Relaxed structures: Fr3Ag3Sb2

In Fr3Ag3Sb2, a fraction x of the Ag atoms was replaced by Cu. Every composition used one cell of 8 atoms with 3 of these sites, and the atoms and the lattice relaxed.

Fr3Ag3Sb2 (R-3m), relaxed in PBEsol (our DFT code):
{"group": "R-3m", "cell": {"a": 6.669, "c": 23.057}, "sites": [["Ag", "9d", 0, 0.5, 0.5], ["Fr", "3a", 0, 0, 0], ["Fr", "6c", 0, 0, 0.4133], ["Sb", "6c", 0, 0, 0.2476]]}

Fr3Ag3Sb2 (R-3m), relaxed in N12 (VASP):
{"group": "R-3m", "cell": {"a": 6.74, "c": 23.383}, "sites": [["Ag", "9d", 0, 0.5, 0.5], ["Fr", "3a", 0, 0, 0], ["Fr", "6c", 0, 0, 0.4138], ["Sb", "6c", 0, 0, 0.2467]]}

Fr3Ag3Sb2 (R-3m), relaxed in r2SCAN+SOC (our DFT code):
{"group": "R-3m", "cell": {"a": 6.819, "c": 23.397}, "sites": [["Ag", "9d", 0, 0.5, 0.5], ["Fr", "3a", 0, 0, 0], ["Fr", "6c", 0, 0, 0.413], ["Sb", "6c", 0, 0, 0.2459]]}

Fr3CuAg2Sb2 (C2/m), relaxed in PBEsol (our DFT code):
{"group": "C2/m", "cell": {"a": 11.492, "b": 6.65, "c": 8.573, "beta": 117.96}, "sites": [["Ag", "4f", 0.25, 0.25, 0.5], ["Cu", "2c", 0, 0, 0.5], ["Fr", "2a", 0, 0, 0], ["Fr", "4i", 0.0805, 0.5, 0.7599], ["Sb", "4i", 0.2344, 0, 0.7347]]}

Fr3CuAg2Sb2 (C2/m), relaxed in r2SCAN (our DFT code):
{"group": "C2/m", "cell": {"a": 11.791, "b": 6.819, "c": 8.717, "beta": 118.36}, "sites": [["Ag", "4f", 0.25, 0.25, 0.5], ["Cu", "2c", 0, 0, 0.5], ["Fr", "2a", 0, 0, 0], ["Fr", "4i", 0.081, 0.5, 0.7611], ["Sb", "4i", 0.2321, 0, 0.7283]]}

Fr3CuAg2Sb2 (C2/m), relaxed in N12 (VASP):
{"group": "C2/m", "cell": {"a": 11.596, "b": 6.724, "c": 8.683, "beta": 117.89}, "sites": [["Ag", "4f", 0.25, 0.25, 0.5], ["Cu", "2c", 0, 0, 0.5], ["Fr", "2a", 0, 0, 0], ["Fr", "4i", 0.0805, 0.5, 0.7584], ["Sb", "4i", 0.234, 0, 0.7322]]}

Fr3CuAg2Sb2 (C2/m), relaxed in r2SCAN+SOC (our DFT code):
{"group": "C2/m", "cell": {"a": 11.784, "b": 6.802, "c": 8.719, "beta": 118.48}, "sites": [["Ag", "4f", 0.25, 0.25, 0.5], ["Cu", "2c", 0, 0, 0.5], ["Fr", "2a", 0, 0, 0], ["Fr", "4i", 0.0808, 0.5, 0.7603], ["Sb", "4i", 0.2325, 0, 0.7289]]}

Fr3Cu2AgSb2 (C2/m), relaxed in PBEsol (our DFT code):
{"group": "C2/m", "cell": {"a": 11.342, "b": 6.664, "c": 8.223, "beta": 114.71}, "sites": [["Ag", "2c", 0, 0, 0.5], ["Cu", "4f", 0.25, 0.25, 0.5], ["Fr", "2a", 0, 0, 0], ["Fr", "4i", 0.0952, 0.5, 0.7587], ["Sb", "4i", 0.2479, 0.5, 0.2732]]}

Fr3Cu2AgSb2 (C2/m), relaxed in r2SCAN (our DFT code):
{"group": "C2/m", "cell": {"a": 11.664, "b": 6.832, "c": 8.346, "beta": 115.05}, "sites": [["Ag", "2c", 0, 0, 0.5], ["Cu", "4f", 0.25, 0.25, 0.5], ["Fr", "2a", 0, 0, 0], ["Fr", "4i", 0.0953, 0.5, 0.7603], ["Sb", "4i", 0.2498, 0, 0.7193]]}

Fr3Cu2AgSb2 (C2/m), relaxed in N12 (VASP):
{"group": "C2/m", "cell": {"a": 11.498, "b": 6.717, "c": 8.333, "beta": 114.83}, "sites": [["Ag", "2c", 0, 0, 0.5], ["Cu", "4f", 0.25, 0.25, 0.5], ["Fr", "2a", 0, 0, 0], ["Fr", "4i", 0.0936, 0.5, 0.7576], ["Sb", "4i", 0.2492, 0.5, 0.2759]]}

Fr3Cu2AgSb2 (C2/m), relaxed in r2SCAN+SOC (our DFT code):
{"group": "C2/m", "cell": {"a": 11.642, "b": 6.819, "c": 8.335, "beta": 115.0}, "sites": [["Ag", "2c", 0, 0, 0.5], ["Cu", "4f", 0.25, 0.25, 0.5], ["Fr", "2a", 0, 0, 0], ["Fr", "4i", 0.0952, 0.5, 0.76], ["Sb", "4i", 0.25, 0.5, 0.2799]]}

Fr3Cu3Sb2 (R-3m), relaxed in PBEsol (our DFT code):
{"group": "R-3m", "cell": {"a": 6.574, "c": 22.122}, "sites": [["Cu", "9d", 0, 0.5, 0.5], ["Fr", "3a", 0, 0, 0], ["Fr", "6c", 0, 0, 0.4136], ["Sb", "6c", 0, 0, 0.2398]]}

Fr3Cu3Sb2 (R-3m), relaxed in r2SCAN (our DFT code):
{"group": "R-3m", "cell": {"a": 6.751, "c": 22.352}, "sites": [["Cu", "9d", 0, 0.5, 0.5], ["Fr", "3a", 0, 0, 0], ["Fr", "6c", 0, 0, 0.4132], ["Sb", "6c", 0, 0, 0.2371]]}

Fr3Cu3Sb2 (R-3m), relaxed in N12 (VASP):
{"group": "R-3m", "cell": {"a": 6.65, "c": 22.348}, "sites": [["Cu", "9d", 0, 0.5, 0.5], ["Fr", "3a", 0, 0, 0], ["Fr", "6c", 0, 0, 0.414], ["Sb", "6c", 0, 0, 0.2388]]}

Fr3Cu3Sb2 (R-3m), relaxed in r2SCAN+SOC (our DFT code):
{"group": "R-3m", "cell": {"a": 6.735, "c": 22.351}, "sites": [["Cu", "9d", 0, 0.5, 0.5], ["Fr", "3a", 0, 0, 0], ["Fr", "6c", 0, 0, 0.4131], ["Sb", "6c", 0, 0, 0.2373]]}
